Relaxed structures: Pnma PtGe(001) on P21/m In6S7(100)

3 cells of PtGe(001) on 1 of In6S7(100), with [010] along [010]; the film is strained by +4.7% and −0.3% in the plane and −2.3% along its normal. The learned potential PET-MAD placed the film on the substrate, for up to three pairs of terminations. DFT then relaxed up to 6 Å on each side of the interface, with the rest of the substrate held and the rest of the film rigid, and the same atoms of each slab alone.

The interface (24 Ge, 36 In, 24 Pt and 42 S atoms), relaxed in r2SCAN+rVV10:
126
Lattice="3.8858 0 0 0 17.2124 0 0 0 51.84" pbc="T T F"
In 1.604 8.182 6.577
S 2.642 5.654 6.815
S 2.95 14.439 7.259
In 0.734 5.016 8.303
In 2.924 12.444 8.509
S 2.963 9.79 8.636
S 1.01 0.207 9.014
In 2.95 15.823 9.358
S 3.119 3.475 9.631
S 0.984 12.449 10.073
S 1.001 6.647 10.179
In 1.03 9.939 10.371
In 0.937 1.861 10.946
In 2.936 5.43 11.465
In 2.915 14.412 11.813
S 2.914 0.894 12.27
S 0.971 4.009 12.738
S 2.914 11.964 12.701
In 0.971 8.779 12.86
S 2.914 7.221 13.389
S 0.971 14.934 13.421
In 2.914 2.609 14.147
In 0.971 12.507 14.4
S 0.971 9.977 15.186
S 0.971 1.334 15.367
In 2.914 16.22 15.417
S 2.914 4.317 16.019
In 0.971 6.644 15.969
S 2.914 12.887 16.2
In 2.914 10.357 16.986
In 0.971 3.042 17.238
S 2.914 7.931 17.964
S 0.971 15.643 17.996
In 2.914 14.085 18.526
S 2.914 1.643 18.648
S 0.971 10.9 18.685
S 0.971 4.757 19.116
In 0.971 8.52 19.562
In 0.971 0.131 19.956
In 2.914 3.636 20.363
In 2.914 12.46 20.757
S 2.914 16.223 21.203
S 2.914 10.08 21.634
S 0.971 2.125 21.671
In 0.971 6.895 21.793
S 2.914 5.337 22.323
S 0.971 13.05 22.355
In 2.914 0.725 23.081
In 0.971 10.623 23.333
S 0.971 8.093 24.119
In 2.914 14.336 24.35
S 0.971 16.663 24.3
In 0.971 4.76 24.902
S 2.914 2.433 24.952
S 2.914 11.003 25.133
In 2.914 8.473 25.919
In 0.971 1.159 26.171
S 2.914 6.047 26.897
S 0.971 13.759 26.929
In 2.914 12.201 27.459
S 0.971 9.016 27.618
S 2.914 16.972 27.581
S 1.021 2.913 27.986
In 0.97 6.559 28.568
In 0.904 15.455 28.868
In 2.971 1.825 29.233
In 2.816 10.463 29.521
S 2.834 14.367 30.137
S 0.912 0.231 30.57
S 2.88 8.332 30.708
In 1.004 4.896 30.888
S 0.883 11.321 31.104
S 2.969 3.268 31.279
In 2.869 16.28 31.978
In 2.784 12.703 32.438
In 0.913 8.785 32.485
S 2.282 6.207 32.684
S 0.803 14.452 32.987
Ge 2.627 11.104 34.591
Ge 2.606 16.846 34.597
Ge 2.475 5.287 34.706
Pt 0.638 9.397 35.083
Pt 0.711 15.086 35.29
Pt 0.655 3.611 35.367
Pt 0.641 0.7 35.802
Pt 0.496 6.436 35.917
Pt 0.716 12.161 35.943
Ge 2.533 8.158 36.204
Ge 2.586 2.351 36.279
Ge 2.648 13.88 36.353
Ge 0.612 10.287 37.485
Ge 0.627 4.663 37.622
Ge 0.651 16.09 37.553
Pt 2.578 0.671 38.142
Pt 2.45 6.482 38.151
Pt 2.641 12.157 38.171
Pt 2.6 3.561 38.771
Pt 2.549 9.298 38.754
Pt 2.591 15.003 38.823
Ge 0.633 1.747 39.375
Ge 0.547 7.509 39.381
Ge 0.677 13.225 39.382
Ge 2.574 5.316 40.521
Ge 2.574 11.053 40.521
Ge 2.574 16.791 40.521
Pt 0.634 3.547 41.129
Pt 0.634 9.285 41.129
Pt 0.634 15.022 41.129
Pt 0.626 0.671 41.759
Pt 0.626 6.408 41.759
Pt 0.626 12.146 41.759
Ge 2.575 2.384 42.318
Ge 2.575 8.122 42.318
Ge 2.575 13.859 42.318
Ge 0.627 4.682 43.592
Ge 0.627 10.419 43.592
Ge 0.627 16.157 43.592
Pt 2.567 0.638 44.156
Pt 2.567 6.375 44.156
Pt 2.567 12.113 44.156
Pt 2.568 3.447 44.555
Pt 2.568 9.185 44.555
Pt 2.568 14.922 44.555
Ge 0.63 1.822 45.272
Ge 0.63 7.56 45.272
Ge 0.63 13.297 45.272

The slab of P21/m In6S7(100) alone (36 In and 42 S atoms), relaxed in r2SCAN+rVV10:
78
Lattice="3.8858 0 0 0 17.2124 0 0 0 40.32" pbc="T T F"
In 1.604 8.182 6.548
S 2.642 5.654 6.786
S 2.95 14.439 7.23
In 0.734 5.016 8.274
In 2.924 12.444 8.48
S 2.963 9.79 8.607
S 1.01 0.207 8.985
In 2.95 15.823 9.33
S 3.119 3.475 9.603
S 0.984 12.449 10.044
S 1.001 6.647 10.15
In 1.03 9.939 10.342
In 0.937 1.861 10.918
In 2.936 5.43 11.436
In 2.915 14.412 11.784
S 2.914 0.894 12.241
S 0.971 4.009 12.709
S 2.914 11.964 12.672
In 0.971 8.779 12.831
S 2.914 7.221 13.361
S 0.971 14.934 13.393
In 2.914 2.609 14.119
In 0.971 12.507 14.371
S 0.971 9.977 15.157
S 0.971 1.334 15.338
In 2.914 16.22 15.388
In 0.971 6.644 15.94
S 2.914 4.317 15.99
S 2.914 12.887 16.171
In 2.914 10.357 16.957
In 0.971 3.042 17.209
S 2.914 7.931 17.935
S 0.971 15.643 17.967
In 2.914 14.085 18.497
S 2.914 1.643 18.619
S 0.971 10.9 18.656
S 0.971 4.757 19.087
In 0.971 8.52 19.533
In 0.971 0.131 19.927
In 2.914 3.636 20.334
In 2.914 12.46 20.728
S 2.914 16.223 21.174
S 0.971 2.125 21.642
S 2.914 10.08 21.605
In 0.971 6.895 21.764
S 2.914 5.337 22.294
S 0.971 13.05 22.326
In 2.914 0.725 23.052
In 0.971 10.623 23.304
S 0.971 8.093 24.09
In 2.914 14.336 24.321
S 0.971 16.663 24.271
S 2.914 2.433 24.923
In 0.971 4.76 24.873
S 2.914 11.003 25.104
In 2.914 8.473 25.89
In 0.971 1.159 26.143
S 2.914 6.047 26.869
S 0.971 13.759 26.901
In 2.914 12.201 27.43
S 0.971 9.016 27.589
S 2.914 16.972 27.552
S 0.868 2.884 27.999
In 0.971 6.572 28.476
In 0.993 15.541 28.824
In 2.793 1.949 29.33
In 2.948 11.06 29.932
S 2.938 14.34 30.118
S 2.911 8.547 30.216
S 1.198 0.301 30.634
In 0.975 5.19 30.952
S 2.919 3.573 31.284
S 0.992 11.201 31.681
In 0.967 8.555 31.789
In 2.629 15.957 32.002
S 0.976 6.56 33.051
S 0.658 15.358 33.476
In 3.501 12.807 33.681

The strained slab of Pnma PtGe(001) alone (24 Ge and 24 Pt atoms), relaxed in r2SCAN+rVV10:
48
Lattice="3.8858 0 0 0 17.2124 0 0 0 24" pbc="T T F"
Ge 2.551 5.293 6.566
Ge 2.551 11.031 6.566
Ge 2.551 16.768 6.566
Pt 0.61 3.598 7.468
Pt 0.61 9.335 7.468
Pt 0.61 15.073 7.468
Pt 0.606 0.645 7.795
Pt 0.606 6.382 7.795
Pt 0.606 12.12 7.795
Ge 2.552 2.351 8.287
Ge 2.552 8.089 8.287
Ge 2.552 13.826 8.287
Ge 0.612 4.722 9.651
Ge 0.612 10.46 9.651
Ge 0.612 16.197 9.651
Pt 2.55 0.718 10.187
Pt 2.55 6.456 10.187
Pt 2.55 12.193 10.187
Pt 2.558 3.587 10.84
Pt 2.558 9.324 10.84
Pt 2.558 15.062 10.84
Ge 0.609 1.802 11.414
Ge 0.609 7.539 11.414
Ge 0.609 13.277 11.414
Ge 2.554 5.346 12.572
Ge 2.554 11.083 12.572
Ge 2.554 16.821 12.572
Pt 0.614 3.578 13.18
Pt 0.614 9.315 13.18
Pt 0.614 15.053 13.18
Pt 0.606 0.701 13.809
Pt 0.606 6.438 13.809
Pt 0.606 12.176 13.809
Ge 2.555 2.414 14.369
Ge 2.555 8.152 14.369
Ge 2.555 13.889 14.369
Ge 0.607 4.712 15.643
Ge 0.607 10.45 15.643
Ge 0.607 16.187 15.643
Pt 2.546 0.668 16.207
Pt 2.546 6.406 16.207
Pt 2.546 12.143 16.207
Pt 2.548 3.478 16.605
Pt 2.548 9.215 16.605
Pt 2.548 14.953 16.605
Ge 0.61 1.853 17.322
Ge 0.61 7.59 17.322
Ge 0.61 13.328 17.322

The interface (24 Ge, 36 In, 24 Pt and 42 S atoms), relaxed in r2SCAN+rVV10:
126
Lattice="3.8858 0 0 0 17.2124 0 0 0 51.84" pbc="T T F"
S 2.257 5.088 6.655
In 2.748 1.835 7.166
S 2.956 14.369 7.272
In 0.33 5.202 8.127
In 2.922 12.339 8.529
S 2.922 9.79 8.668
S 1.029 0.164 9.034
In 2.953 15.68 9.37
S 3.18 3.328 9.644
S 0.859 6.584 10.132
S 0.981 12.489 10.107
In 0.978 9.935 10.337
In 0.981 1.917 10.989
In 2.839 5.446 11.472
In 2.917 14.372 11.846
S 2.914 0.894 12.272
S 0.971 4.009 12.74
S 2.914 11.964 12.703
In 0.971 8.779 12.862
S 2.914 7.221 13.392
S 0.971 14.934 13.424
In 2.914 2.609 14.149
In 0.971 12.507 14.402
S 0.971 9.977 15.188
S 0.971 1.334 15.369
In 2.914 16.22 15.419
S 2.914 4.317 16.021
In 0.971 6.644 15.971
S 2.914 12.887 16.202
In 2.914 10.357 16.988
In 0.971 3.042 17.24
S 2.914 7.931 17.966
S 0.971 15.643 17.998
In 2.914 14.085 18.528
S 2.914 1.643 18.65
S 0.971 10.9 18.687
S 0.971 4.757 19.118
In 0.971 8.52 19.564
In 0.971 0.131 19.957
In 2.914 3.636 20.365
In 2.914 12.46 20.759
S 2.914 16.223 21.205
S 2.914 10.08 21.636
S 0.971 2.125 21.673
In 0.971 6.895 21.795
S 2.914 5.337 22.325
S 0.971 13.05 22.357
In 2.914 0.725 23.083
In 0.971 10.623 23.335
S 0.971 8.093 24.121
S 0.971 16.663 24.302
In 2.914 14.336 24.352
In 0.971 4.76 24.904
S 2.914 2.433 24.954
S 2.914 11.003 25.135
In 2.914 8.473 25.921
In 0.971 1.159 26.173
S 2.914 6.047 26.899
S 0.971 13.759 26.931
In 2.914 12.201 27.461
S 0.971 9.016 27.62
S 2.914 16.972 27.583
S 0.958 2.812 28.109
In 0.975 6.654 28.488
In 0.961 15.464 28.789
In 2.901 1.688 29.357
In 2.856 10.956 29.876
S 2.901 14.397 29.976
S 2.882 8.589 30.752
S 0.748 0.341 30.891
In 1.42 5.536 31.057
S 0.913 11.618 31.315
S 2.703 3.252 31.359
In 3.129 15.635 32.134
In 0.943 9.251 32.405
S 3.347 6.255 32.624
In 0.852 2.164 32.895
S 1.162 14.309 33.079
Ge 3.015 11.182 34.451
Ge 2.955 16.846 34.523
Ge 3.07 5.227 34.623
Pt 1.086 9.387 35.093
Pt 1.025 3.593 35.2
Pt 1.101 15.141 35.323
Pt 1.009 0.767 35.649
Pt 1.185 6.416 35.816
Pt 1.052 12.188 35.826
Ge 3.05 8.174 36.134
Ge 2.974 2.461 36.349
Ge 3.026 13.911 36.312
Ge 1.095 10.344 37.424
Ge 1.082 4.666 37.546
Ge 1.073 16.174 37.529
Pt 3.003 0.697 38.084
Pt 3.117 6.514 38.086
Pt 3 12.175 38.105
Pt 3.041 9.348 38.723
Pt 3.007 3.578 38.782
Pt 3.026 15.049 38.801
Ge 1.069 1.793 39.336
Ge 1.142 7.561 39.311
Ge 1.068 13.279 39.315
Ge 3.025 5.366 40.476
Ge 3.025 11.103 40.476
Ge 3.025 16.841 40.476
Pt 1.085 3.598 41.084
Pt 1.085 9.335 41.084
Pt 1.085 15.073 41.084
Pt 1.077 0.721 41.713
Pt 1.077 6.458 41.713
Pt 1.077 12.196 41.713
Ge 3.026 2.434 42.273
Ge 3.026 8.172 42.273
Ge 3.026 13.909 42.273
Ge 1.078 4.732 43.547
Ge 1.078 10.47 43.547
Ge 1.078 16.207 43.547
Pt 3.017 0.688 44.111
Pt 3.017 6.426 44.111
Pt 3.017 12.163 44.111
Pt 3.019 3.497 44.51
Pt 3.019 9.235 44.51
Pt 3.019 14.972 44.51
Ge 1.081 1.873 45.226
Ge 1.081 7.61 45.226
Ge 1.081 13.347 45.226

The slab of P21/m In6S7(100) alone (36 In and 42 S atoms), relaxed in r2SCAN+rVV10:
78
Lattice="3.8858 0 0 0 17.2124 0 0 0 40.32" pbc="T T F"
S 2.257 5.088 6.659
In 2.748 1.835 7.17
S 2.956 14.369 7.276
In 0.33 5.202 8.131
In 2.922 12.339 8.533
S 2.922 9.79 8.672
S 1.029 0.164 9.038
In 2.953 15.68 9.374
S 3.18 3.328 9.648
S 0.859 6.584 10.136
S 0.981 12.489 10.111
In 0.978 9.935 10.341
In 0.981 1.917 10.994
In 2.839 5.446 11.476
In 2.917 14.372 11.85
S 2.914 0.894 12.276
S 0.971 4.009 12.744
S 2.914 11.964 12.707
In 0.971 8.779 12.866
S 2.914 7.221 13.396
S 0.971 14.934 13.428
In 2.914 2.609 14.154
In 0.971 12.507 14.406
S 0.971 9.977 15.192
S 0.971 1.334 15.373
In 2.914 16.22 15.423
S 2.914 4.317 16.025
In 0.971 6.644 15.975
S 2.914 12.887 16.206
In 2.914 10.357 16.992
In 0.971 3.042 17.244
S 2.914 7.931 17.97
S 0.971 15.643 18.002
In 2.914 14.085 18.532
S 2.914 1.643 18.654
S 0.971 10.9 18.691
S 0.971 4.757 19.122
In 0.971 8.52 19.568
In 0.971 0.131 19.962
In 2.914 3.636 20.37
In 2.914 12.46 20.763
S 2.914 16.223 21.209
S 2.914 10.08 21.64
S 0.971 2.125 21.677
In 0.971 6.895 21.799
S 2.914 5.337 22.329
S 0.971 13.05 22.361
In 2.914 0.725 23.087
In 0.971 10.623 23.339
S 0.971 8.093 24.125
S 0.971 16.663 24.306
In 2.914 14.336 24.356
In 0.971 4.76 24.908
S 2.914 2.433 24.958
S 2.914 11.003 25.139
In 2.914 8.473 25.925
In 0.971 1.159 26.178
S 2.914 6.047 26.904
S 0.971 13.759 26.936
In 2.914 12.201 27.465
S 0.971 9.016 27.624
S 2.914 16.972 27.587
S 1.004 2.903 28.026
In 0.969 6.608 28.488
In 1.058 15.528 28.857
In 2.935 1.89 29.315
In 2.911 11.032 29.986
S 2.906 8.477 30.222
S 3.042 14.409 30.197
S 0.711 0.448 30.652
In 0.939 5.321 30.983
S 2.864 3.6 31.298
S 0.967 11.189 31.657
In 0.964 8.646 31.811
In 3.57 15.8 32.199
In 1.141 1.942 33.102
S 0.946 6.617 33.079
S 1.644 15.952 33.656

The interface (24 Ge, 36 In, 24 Pt and 42 S atoms), relaxed in r2SCAN+rVV10:
126
Lattice="3.8858 0 0 0 17.2124 0 0 0 53.76" pbc="T T F"
S 0.864 11.903 7.269
S 2.322 5.773 7.528
In 0.778 9.01 7.578
In 0.373 5.335 8.92
In 2.818 12.104 8.85
S 1.019 0.325 9.838
S 2.854 9.769 9.938
S 3.065 3.527 10.459
S 0.969 12.912 10.637
In 2.962 16.423 10.942
S 0.85 6.712 10.998
In 0.907 10.511 11.493
In 0.986 2.16 11.708
In 2.806 5.522 12.171
In 2.893 14.264 12.577
S 2.914 0.894 13.053
S 0.971 4.009 13.521
S 2.914 11.964 13.484
In 0.971 8.779 13.643
S 2.914 7.221 14.173
S 0.971 14.934 14.205
In 2.914 2.609 14.93
In 0.971 12.507 15.183
S 0.971 9.977 15.969
S 0.971 1.334 16.15
In 2.914 16.22 16.2
S 2.914 4.317 16.802
In 0.971 6.644 16.752
S 2.914 12.887 16.983
In 2.914 10.357 17.769
In 0.971 3.042 18.021
S 2.914 7.931 18.747
S 0.971 15.643 18.779
In 2.914 14.085 19.309
S 2.914 1.643 19.431
S 0.971 10.9 19.468
S 0.971 4.757 19.899
In 0.971 8.52 20.345
In 0.971 0.131 20.739
In 2.914 3.636 21.146
In 2.914 12.46 21.54
S 2.914 16.223 21.986
S 2.914 10.08 22.417
S 0.971 2.125 22.454
In 0.971 6.895 22.576
S 2.914 5.337 23.106
S 0.971 13.05 23.138
In 2.914 0.725 23.864
In 0.971 10.623 24.116
S 0.971 8.093 24.902
In 2.914 14.336 25.133
S 0.971 16.663 25.083
S 2.914 2.433 25.735
In 0.971 4.76 25.685
S 2.914 11.003 25.916
In 2.914 8.473 26.702
In 0.971 1.159 26.954
S 2.914 6.047 27.68
S 0.971 13.759 27.712
In 2.914 12.201 28.242
S 0.971 9.016 28.401
S 2.914 16.972 28.364
S 0.986 2.769 28.979
In 0.912 6.666 29.384
In 1.068 15.378 29.745
In 2.943 1.55 30.243
In 2.727 10.328 30.248
S 2.944 7.929 30.98
S 3.013 14.265 30.966
In 1.009 4.503 31.109
S 1.055 0.103 31.512
S 0.803 10.948 31.993
S 2.947 3.294 32.177
In 3.019 15.94 33.003
In 0.131 8.755 33.097
In 3.08 12.3 33.858
S 1.169 14.065 34.021
S 2.018 7.839 34.309
Ge 3.234 16.458 35.712
Ge 3.243 4.83 35.764
Ge 3.311 10.671 35.994
Pt 1.292 14.715 36.377
Pt 1.501 8.849 36.469
Pt 1.371 3.173 36.613
Pt 1.3 0.288 36.924
Pt 1.248 5.921 37.058
Pt 1.343 11.783 37.209
Ge 3.289 1.941 37.482
Ge 3.259 13.495 37.533
Ge 3.37 7.68 37.575
Ge 1.334 15.683 38.685
Ge 1.341 4.223 38.841
Ge 1.349 9.869 38.759
Pt 3.26 0.225 39.315
Pt 3.221 5.969 39.383
Pt 3.282 11.754 39.4
Pt 3.305 3.086 40.013
Pt 3.293 8.827 40.012
Pt 3.284 14.605 39.97
Ge 1.329 1.298 40.586
Ge 1.309 7.048 40.61
Ge 1.339 12.802 40.598
Ge 3.285 4.869 41.738
Ge 3.285 10.607 41.738
Ge 3.285 16.344 41.738
Pt 1.346 3.101 42.346
Pt 1.346 8.839 42.346
Pt 1.346 14.576 42.346
Pt 1.338 0.224 42.975
Pt 1.338 5.962 42.975
Pt 1.338 11.699 42.975
Ge 3.287 1.938 43.535
Ge 3.287 7.675 43.535
Ge 3.287 13.413 43.535
Ge 1.339 4.236 44.809
Ge 1.339 9.973 44.809
Ge 1.339 15.711 44.809
Pt 3.278 0.192 45.373
Pt 3.278 5.929 45.373
Pt 3.278 11.666 45.373
Pt 3.28 3.001 45.772
Pt 3.28 8.738 45.772
Pt 3.28 14.476 45.772
Ge 1.341 1.376 46.488
Ge 1.341 7.114 46.488
Ge 1.341 12.851 46.488

The slab of P21/m In6S7(100) alone (36 In and 42 S atoms), relaxed in r2SCAN+rVV10:
78
Lattice="3.8858 0 0 0 17.2124 0 0 0 40.96" pbc="T T F"
S 0.864 11.903 6.804
S 2.322 5.773 7.063
In 0.778 9.01 7.113
In 2.818 12.104 8.386
In 0.373 5.335 8.455
S 1.019 0.325 9.373
S 2.854 9.769 9.473
S 3.065 3.527 9.995
S 0.969 12.912 10.172
S 0.85 6.712 10.533
In 2.962 16.423 10.477
In 0.907 10.511 11.029
In 0.986 2.16 11.244
In 2.806 5.522 11.707
In 2.893 14.264 12.113
S 2.914 0.894 12.588
S 2.914 11.964 13.019
S 0.971 4.009 13.056
In 0.971 8.779 13.179
S 2.914 7.221 13.708
S 0.971 14.934 13.74
In 2.914 2.609 14.466
In 0.971 12.507 14.718
S 0.971 9.977 15.505
S 0.971 1.334 15.685
In 2.914 16.22 15.735
S 2.914 4.317 16.338
In 0.971 6.644 16.288
S 2.914 12.887 16.518
In 2.914 10.357 17.305
In 0.971 3.042 17.557
S 2.914 7.931 18.283
S 0.971 15.643 18.315
In 2.914 14.085 18.844
S 2.914 1.643 18.967
S 0.971 10.9 19.003
S 0.971 4.757 19.434
In 0.971 8.52 19.881
In 0.971 0.131 20.274
In 2.914 3.636 20.682
In 2.914 12.46 21.075
S 2.914 16.223 21.522
S 0.971 2.125 21.989
S 2.914 10.08 21.953
In 0.971 6.895 22.112
S 2.914 5.337 22.641
S 0.971 13.05 22.673
In 2.914 0.725 23.399
In 0.971 10.623 23.651
S 0.971 8.093 24.438
S 0.971 16.663 24.618
In 2.914 14.336 24.669
In 0.971 4.76 25.221
S 2.914 2.433 25.271
S 2.914 11.003 25.452
In 2.914 8.473 26.238
In 0.971 1.159 26.49
S 2.914 6.047 27.216
S 0.971 13.759 27.248
In 2.914 12.201 27.777
S 0.971 9.016 27.937
S 2.914 16.972 27.9
S 0.982 2.742 28.532
In 1.024 6.699 28.872
In 1.075 15.423 29.237
In 2.905 1.526 29.822
In 3.012 10.469 29.925
S 3.032 14.208 30.391
In 0.915 4.535 30.538
S 2.868 8.057 30.761
S 0.814 0.126 31.019
S 1.059 11.192 31.519
S 2.863 3.403 31.648
In 3.539 15.48 32.522
In 1.177 8.852 32.579
In 3.185 11.87 33.833
S 1.593 15.07 33.912
S 3.147 8.998 34.147
